Relaxed structures: F-43m CdSe(100) on P4mm BaTiO3(100)

4 cells of CdSe(100) on 5 of BaTiO3(100), with [01-1] along [02-1]; the film is strained by +4.5% and +2.9% in the plane and −5.7% along its normal. The learned potential PET-MAD placed the film on the substrate, for up to three pairs of terminations. DFT then relaxed up to 6 Å on each side of the interface, with the rest of the substrate held and the rest of the film rigid, and the same atoms of each slab alone.

The strained slab of F-43m CdSe(100) alone (32 Cd and 32 Se atoms), relaxed in r2SCAN+rVV10:
64
Lattice="-7.9523 4.0379 0 -3.9762 -8.0758 0 0 0 33.6" pbc="T T F"
Cd -5.187 -5.143 6.588
Se -10.061 -4.956 6.638
Se -4.096 -2.937 6.638
Se -8.268 -1.29 6.637
Se -2.304 0.728 6.637
Cd -7.174 0.914 6.588
Cd -2.206 -4.134 8.136
Cd -6.183 -2.115 8.124
Cd -0.219 -0.097 8.124
Cd -4.194 1.923 8.136
Se -3.214 -6.149 9.584
Se -7.162 -4.139 9.585
Se -1.198 -2.12 9.585
Se -5.202 -0.092 9.584
Cd -5.19 -5.148 11.035
Cd -9.167 -3.129 11.035
Cd -3.202 -1.111 11.035
Cd -7.178 0.908 11.035
Se -4.195 -3.128 12.464
Se -8.171 -1.109 12.464
Se -2.207 0.91 12.464
Se -6.183 2.929 12.464
Cd -2.208 -4.139 13.918
Cd -6.184 -2.12 13.918
Cd -0.22 -0.101 13.918
Cd -4.196 1.918 13.918
Se -3.201 -6.156 15.347
Se -7.177 -4.137 15.347
Se -1.213 -2.118 15.347
Se -5.189 -0.099 15.347
Cd -5.19 -5.148 16.8
Cd -9.167 -3.129 16.8
Cd -3.202 -1.111 16.8
Cd -7.178 0.908 16.8
Se -4.195 -3.128 18.229
Se -8.171 -1.109 18.229
Se -2.207 0.91 18.229
Se -6.183 2.929 18.229
Cd -2.208 -4.139 19.683
Cd -6.184 -2.12 19.683
Cd -0.22 -0.101 19.683
Cd -4.196 1.918 19.683
Se -3.201 -6.156 21.112
Se -7.177 -4.137 21.112
Se -1.213 -2.118 21.112
Se -5.189 -0.099 21.112
Cd -5.19 -5.148 22.566
Cd -9.167 -3.129 22.566
Cd -3.202 -1.111 22.566
Cd -7.178 0.908 22.566
Se -4.192 -3.115 23.99
Se -8.185 -1.117 23.989
Se -2.22 0.901 23.989
Se -6.181 2.941 23.99
Cd -2.214 -4.139 25.479
Cd -6.191 -2.12 25.469
Cd -0.227 -0.101 25.469
Cd -4.202 1.918 25.479
Se -3.414 -6.058 26.942
Se -6.994 -4.229 26.94
Se -5.402 -0.001 26.942
Se -8.982 1.828 26.94
Cd -9.181 -3.123 27.009
Cd -3.217 -1.104 27.009

The interface (25 Ba, 32 Cd, 75 O, 32 Se and 25 Ti atoms), relaxed in r2SCAN+rVV10:
189
Lattice="-7.9523 4.0379 0 -3.9762 -8.0758 0 0 0 57.6" pbc="T T F"
O -3.88 -6.147 6.607
O -9.894 -4.188 6.629
O -5.917 -4.189 6.629
O -7.856 -2.109 6.607
O -3.88 -2.109 6.607
O -9.893 -0.151 6.629
O -5.917 -0.151 6.629
O -1.941 -0.151 6.629
O -7.856 1.929 6.607
O -3.88 1.929 6.607
Ti -6.04 -5.98 6.74
Ti -10.016 -1.942 6.74
Ti -6.04 -1.942 6.74
Ti -2.064 -1.942 6.74
Ti -6.04 2.096 6.74
Ba -7.971 -4.029 8.54
Ba -3.995 -4.029 8.54
Ba -7.971 0.009 8.54
Ba -3.995 0.009 8.54
Ba -0.019 0.009 8.54
O -5.942 -6.109 8.62
O -9.918 -2.072 8.62
O -5.942 -2.072 8.62
O -1.966 -2.072 8.62
O -5.942 1.966 8.62
O -3.928 -6.114 10.607
Ti -6.033 -5.975 10.625
O -9.921 -4.141 10.61
O -5.945 -4.141 10.61
O -7.904 -2.076 10.607
O -3.928 -2.076 10.607
Ti -10.009 -1.937 10.625
Ti -6.033 -1.937 10.625
Ti -2.057 -1.937 10.625
O -9.921 -0.103 10.61
O -5.945 -0.103 10.61
O -1.969 -0.103 10.61
O -7.904 1.962 10.607
O -3.928 1.962 10.607
Ti -6.033 2.101 10.625
Ba -3.976 -8.063 12.593
O -5.964 -6.101 12.593
Ba -7.952 -4.025 12.593
Ba -3.976 -4.025 12.593
O -9.94 -2.064 12.593
O -5.964 -2.063 12.593
O -1.988 -2.063 12.593
Ba -7.952 0.013 12.593
Ba -3.976 0.013 12.593
O -5.964 1.974 12.593
O -3.976 -6.101 14.581
Ti -5.964 -5.989 14.581
O -9.94 -4.123 14.581
O -5.964 -4.123 14.581
O -7.952 -2.064 14.581
O -3.976 -2.063 14.581
Ti -9.94 -1.951 14.581
Ti -5.964 -1.951 14.581
Ti -1.988 -1.951 14.581
O -9.94 -0.085 14.581
O -5.964 -0.085 14.581
O -1.988 -0.085 14.581
O -7.952 1.974 14.581
O -3.976 1.974 14.581
Ti -5.964 2.087 14.581
Ba -3.976 -8.063 16.569
O -5.964 -6.101 16.569
Ba -7.952 -4.025 16.569
Ba -3.976 -4.025 16.569
O -9.94 -2.064 16.569
O -5.964 -2.063 16.569
O -1.988 -2.063 16.569
Ba -7.952 0.013 16.569
Ba -3.976 0.013 16.569
O -5.964 1.974 16.569
O -3.976 -6.101 18.557
Ti -5.964 -5.989 18.557
O -9.94 -4.123 18.557
O -5.964 -4.123 18.557
O -7.952 -2.064 18.557
O -3.976 -2.063 18.557
Ti -9.94 -1.951 18.557
Ti -5.964 -1.951 18.557
Ti -1.988 -1.951 18.557
O -9.94 -0.085 18.557
O -5.964 -0.085 18.557
O -1.988 -0.085 18.557
O -7.952 1.974 18.557
O -3.976 1.974 18.557
Ti -5.964 2.087 18.557
Ba -3.976 -8.064 20.524
O -5.964 -6.1 20.516
Ba -7.95 -4.027 20.529
Ba -3.979 -4.03 20.529
O -9.937 -2.063 20.514
O -5.962 -2.064 20.518
O -1.99 -2.066 20.516
Ba -7.953 0.007 20.528
Ba -3.979 0.012 20.528
O -5.96 1.971 20.515
O -3.968 -6.099 22.545
O -1.986 -0.064 22.548
O -7.951 1.98 22.539
Ti -5.967 -6.004 22.59
O -9.938 -4.106 22.55
O -5.961 -4.106 22.565
O -7.944 -2.051 22.551
O -3.973 -2.059 22.55
Ti -9.946 -1.969 22.588
Ti -5.969 -1.963 22.594
Ti -2 -1.96 22.572
O -9.94 -0.068 22.565
O -5.958 -0.068 22.56
O -3.97 1.979 22.562
Ti -5.971 2.073 22.58
Ba -3.977 -8.071 24.44
O -1.983 -2.04 24.449
Ba -7.962 0.023 24.449
O -5.938 -6.117 24.464
Ba -7.949 -4.018 24.452
Ba -3.967 -4.027 24.459
O -9.937 -2.082 24.459
O -5.957 -2.059 24.476
Ba -3.982 0.025 24.464
O -5.99 1.974 24.452
Se -2.015 -3.106 27.364
Se -4.391 2.2 27.371
Cd -6.672 -6.28 29.181
Cd -9.773 -4.921 29.227
Cd -3.673 -2.717 29.228
Cd -8.771 -0.339 29.189
Se -5.169 -4.526 30.476
Se -9.209 -2.614 30.458
Se -3.189 -0.465 30.546
Se -7.238 1.406 30.572
Cd -3.215 -5.605 31.993
Cd -7.18 -3.539 31.986
Cd -1.226 -1.517 32.006
Cd -5.209 0.458 32.009
Se -4.21 -7.598 33.41
Se -8.186 -5.579 33.41
Se -2.222 -3.56 33.41
Se -6.198 -1.541 33.41
Cd -6.199 -6.59 34.864
Cd -10.175 -4.571 34.864
Cd -4.211 -2.552 34.864
Cd -8.187 -0.533 34.864
Se -5.204 -4.569 36.292
Se -9.18 -2.55 36.292
Se -3.216 -0.532 36.292
Se -7.192 1.488 36.292
Cd -3.217 -5.581 37.746
Cd -7.193 -3.562 37.746
Cd -1.229 -1.543 37.746
Cd -5.205 0.476 37.746
Se -4.21 -7.598 39.175
Se -8.186 -5.579 39.175
Se -2.222 -3.56 39.175
Se -6.198 -1.541 39.175
Cd -6.199 -6.59 40.629
Cd -10.175 -4.571 40.629
Cd -4.211 -2.552 40.629
Cd -8.187 -0.533 40.629
Se -5.204 -4.569 42.058
Se -9.18 -2.55 42.058
Se -3.216 -0.532 42.058
Se -7.192 1.488 42.058
Cd -3.217 -5.581 43.511
Cd -7.193 -3.562 43.511
Cd -1.229 -1.543 43.511
Cd -5.205 0.476 43.511
Se -4.21 -7.598 44.94
Se -8.186 -5.579 44.94
Se -2.222 -3.56 44.94
Se -6.198 -1.541 44.94
Cd -6.22 -6.575 46.38
Cd -10.153 -4.59 46.382
Cd -4.189 -2.571 46.382
Cd -8.208 -0.518 46.38
Se -5.209 -4.568 47.844
Se -9.188 -2.551 47.825
Se -3.224 -0.532 47.825
Se -7.197 1.489 47.844
Cd -3.468 -6.083 49.193
Cd -6.945 -3.052 49.192
Cd -0.981 -1.033 49.192
Cd -5.456 -0.026 49.193
Se -4.226 -7.591 51.04
Se -6.214 -1.534 51.04

The strained slab of F-43m CdSe(100) alone (32 Cd and 32 Se atoms), relaxed in r2SCAN+rVV10:
64
Lattice="-7.9523 4.0379 0 -3.9762 -8.0758 0 0 0 38.4" pbc="T T F"
Se -8.212 -5.626 7.346
Se -2.242 -3.606 7.346
Cd -6.685 -6.318 9.193
Cd -9.665 -4.796 9.193
Cd -3.698 -2.778 9.194
Cd -8.67 -0.263 9.192
Se -5.197 -4.557 10.542
Se -9.169 -2.54 10.531
Se -3.205 -0.521 10.532
Se -7.185 1.499 10.542
Cd -3.219 -5.596 11.999
Cd -7.179 -3.537 12.004
Cd -1.214 -1.518 12.004
Cd -5.207 0.46 11.999
Se -4.205 -7.594 13.428
Se -8.181 -5.575 13.428
Se -2.217 -3.556 13.428
Se -6.193 -1.537 13.428
Cd -6.194 -6.586 14.881
Cd -10.17 -4.567 14.881
Cd -4.206 -2.548 14.881
Cd -8.182 -0.529 14.881
Se -5.199 -4.565 16.31
Se -9.175 -2.546 16.31
Se -3.211 -0.527 16.31
Se -7.187 1.492 16.31
Cd -3.212 -5.577 17.764
Cd -7.188 -3.558 17.764
Cd -1.224 -1.539 17.764
Cd -5.2 0.48 17.764
Se -4.205 -7.594 19.193
Se -8.181 -5.575 19.193
Se -2.217 -3.556 19.193
Se -6.193 -1.537 19.193
Cd -6.194 -6.586 20.646
Cd -10.17 -4.567 20.646
Cd -4.206 -2.548 20.646
Cd -8.182 -0.529 20.646
Se -5.199 -4.565 22.075
Se -9.175 -2.546 22.075
Se -3.211 -0.527 22.075
Se -7.187 1.492 22.075
Cd -3.212 -5.577 23.529
Cd -7.188 -3.558 23.529
Cd -1.224 -1.539 23.529
Cd -5.2 0.48 23.529
Se -4.205 -7.594 24.958
Se -8.181 -5.575 24.958
Se -2.217 -3.556 24.958
Se -6.193 -1.537 24.958
Cd -6.215 -6.571 26.398
Cd -10.148 -4.586 26.399
Cd -4.184 -2.567 26.399
Cd -8.203 -0.514 26.398
Se -9.183 -2.547 27.843
Se -3.219 -0.528 27.843
Se -5.204 -4.564 27.861
Se -7.192 1.493 27.861
Cd -3.462 -6.079 29.211
Cd -6.94 -3.048 29.209
Cd -0.976 -1.029 29.209
Cd -5.451 -0.022 29.211
Se -4.221 -7.587 31.057
Se -6.209 -1.53 31.057

The interface (25 Ba, 32 Cd, 75 O, 32 Se and 25 Ti atoms), relaxed in r2SCAN+rVV10:
189
Lattice="-7.9523 4.0379 0 -3.9762 -8.0758 0 0 0 57.6" pbc="T T F"
O -5.971 -6.108 6.842
O -9.947 -2.07 6.842
O -5.971 -2.07 6.842
O -1.995 -2.07 6.842
O -5.971 1.968 6.842
Ba -3.967 -8.055 6.887
Ba -7.943 -4.018 6.887
Ba -3.967 -4.018 6.887
Ba -7.943 0.02 6.887
Ba -3.966 0.02 6.887
Ti -5.949 -6.001 8.735
O -9.943 -4.107 8.745
O -5.966 -4.107 8.745
Ti -9.925 -1.964 8.735
Ti -5.949 -1.964 8.735
Ti -1.972 -1.964 8.735
O -9.943 -0.069 8.745
O -5.966 -0.069 8.745
O -1.99 -0.069 8.745
Ti -5.949 2.074 8.735
O -3.985 -6.096 8.753
O -7.961 -2.058 8.753
O -3.985 -2.058 8.753
O -7.961 1.98 8.753
O -3.985 1.98 8.753
Ba -3.973 -8.062 10.792
O -5.966 -6.103 10.782
Ba -7.949 -4.024 10.792
Ba -3.973 -4.024 10.792
O -9.943 -2.065 10.782
O -5.966 -2.065 10.782
O -1.99 -2.065 10.782
Ba -7.949 0.014 10.792
Ba -3.973 0.014 10.792
O -5.966 1.973 10.782
O -3.976 -6.101 12.753
Ti -5.964 -5.989 12.753
O -9.94 -4.123 12.753
O -5.964 -4.123 12.753
O -7.952 -2.064 12.753
O -3.976 -2.063 12.753
Ti -9.94 -1.951 12.753
Ti -5.964 -1.951 12.753
Ti -1.988 -1.951 12.753
O -9.94 -0.085 12.753
O -5.964 -0.085 12.753
O -1.988 -0.085 12.753
O -7.952 1.974 12.753
O -3.976 1.974 12.753
Ti -5.964 2.087 12.753
Ba -3.976 -8.063 14.741
O -5.964 -6.101 14.741
Ba -7.952 -4.025 14.741
Ba -3.976 -4.025 14.741
O -9.94 -2.064 14.741
O -5.964 -2.063 14.741
O -1.988 -2.063 14.741
Ba -7.952 0.013 14.741
Ba -3.976 0.013 14.741
O -5.964 1.974 14.741
O -3.976 -6.101 16.729
Ti -5.964 -5.989 16.729
O -9.94 -4.123 16.729
O -5.964 -4.123 16.729
O -7.952 -2.064 16.729
O -3.976 -2.063 16.729
Ti -9.94 -1.951 16.729
Ti -5.964 -1.951 16.729
Ti -1.988 -1.951 16.729
O -9.94 -0.085 16.729
O -5.964 -0.085 16.729
O -1.988 -0.085 16.729
O -7.952 1.974 16.729
O -3.976 1.974 16.729
Ti -5.964 2.087 16.729
Ba -3.976 -8.063 18.717
O -5.964 -6.101 18.717
Ba -7.952 -4.025 18.717
Ba -3.976 -4.025 18.717
O -9.94 -2.064 18.717
O -5.964 -2.063 18.717
O -1.988 -2.063 18.717
Ba -7.952 0.013 18.717
Ba -3.976 0.013 18.717
O -5.964 1.974 18.717
O -4.023 -6.109 20.695
Ti -5.902 -5.972 20.685
O -9.957 -4.139 20.7
O -5.984 -4.135 20.704
O -8 -2.07 20.707
O -4.019 -2.073 20.706
Ti -9.88 -1.931 20.683
Ti -5.903 -1.936 20.719
Ti -1.926 -1.944 20.683
O -9.96 -0.096 20.693
O -5.983 -0.094 20.703
O -2.006 -0.108 20.702
O -7.996 1.963 20.707
O -4.02 1.964 20.694
Ti -5.895 2.099 20.679
O -5.999 -6.124 22.676
O -9.988 -2.055 22.681
O -5.985 -2.056 22.712
O -2.019 -2.096 22.699
O -5.967 1.966 22.696
Ba -11.91 -4.04 22.752
Ba -7.927 -4.012 22.782
Ba -3.981 -4.015 22.78
Ba -7.93 -0.009 22.775
Ba -3.965 -0.005 22.766
Ti -5.895 -6.005 24.548
O -6.003 -4.222 24.641
Ti -1.9 -1.96 24.566
Ti -9.905 -1.934 24.551
O -2.036 -0.155 24.617
Ti -5.882 2.097 24.556
O -4.061 -6.152 24.658
O -9.984 -4.186 24.684
O -2.057 -4.166 24.709
O -8.093 -2.089 24.651
O -4.062 -2.088 24.734
Ti -5.871 -1.901 24.67
O -6.008 -0.117 24.715
O -8.024 1.92 24.659
O -4.056 1.919 24.72
Se -6.633 -2.781 27.192
Se -0.586 -0.342 27.189
Cd -7.719 -1.159 28.779
Cd -4.761 -2.834 28.873
Cd -6.796 3.391 28.948
Cd -1.884 0.763 29.005
Se -9.273 -2.983 30.23
Se -7.286 0.98 30.192
Se -5.323 -5.102 30.293
Se -3.4 -1.095 30.264
Cd -3.345 -6.159 31.722
Cd -7.383 -4.154 31.692
Cd -1.389 -2.165 31.677
Cd -5.388 -0.09 31.727
Se -2.383 -4.146 33.125
Se -6.359 -2.127 33.125
Se -0.395 -0.108 33.125
Se -4.371 1.911 33.125
Cd -4.372 -3.138 34.579
Cd -8.348 -1.119 34.579
Cd -2.384 0.9 34.579
Cd -6.36 2.919 34.579
Se -5.365 -5.155 36.008
Se -9.341 -3.136 36.008
Se -3.377 -1.117 36.008
Se -7.353 0.902 36.008
Cd -3.378 -6.167 37.461
Cd -7.354 -4.148 37.461
Cd -1.39 -2.129 37.461
Cd -5.366 -0.11 37.461
Se -2.383 -4.146 38.89
Se -6.359 -2.127 38.89
Se -0.395 -0.108 38.89
Se -4.371 1.911 38.89
Cd -4.372 -3.138 40.344
Cd -8.348 -1.119 40.344
Cd -2.384 0.9 40.344
Cd -6.36 2.919 40.344
Se -5.365 -5.155 41.773
Se -9.341 -3.136 41.773
Se -3.377 -1.117 41.773
Se -7.353 0.902 41.773
Cd -3.378 -6.167 43.227
Cd -7.354 -4.148 43.227
Cd -1.39 -2.129 43.227
Cd -5.366 -0.11 43.227
Se -2.383 -4.146 44.656
Se -6.359 -2.127 44.656
Se -0.395 -0.108 44.656
Se -4.371 1.911 44.656
Cd -4.393 -3.123 46.095
Cd -8.326 -1.138 46.097
Cd -2.362 0.881 46.097
Cd -6.381 2.934 46.095
Se -5.373 -5.156 47.54
Se -7.361 0.901 47.54
Se -9.347 -3.135 47.559
Se -3.382 -1.116 47.559
Cd -3.13 -5.656 48.907
Cd -7.605 -4.65 48.908
Cd -1.641 -2.631 48.908
Cd -5.118 0.401 48.907
Se -2.399 -4.139 50.755
Se -4.387 1.918 50.755
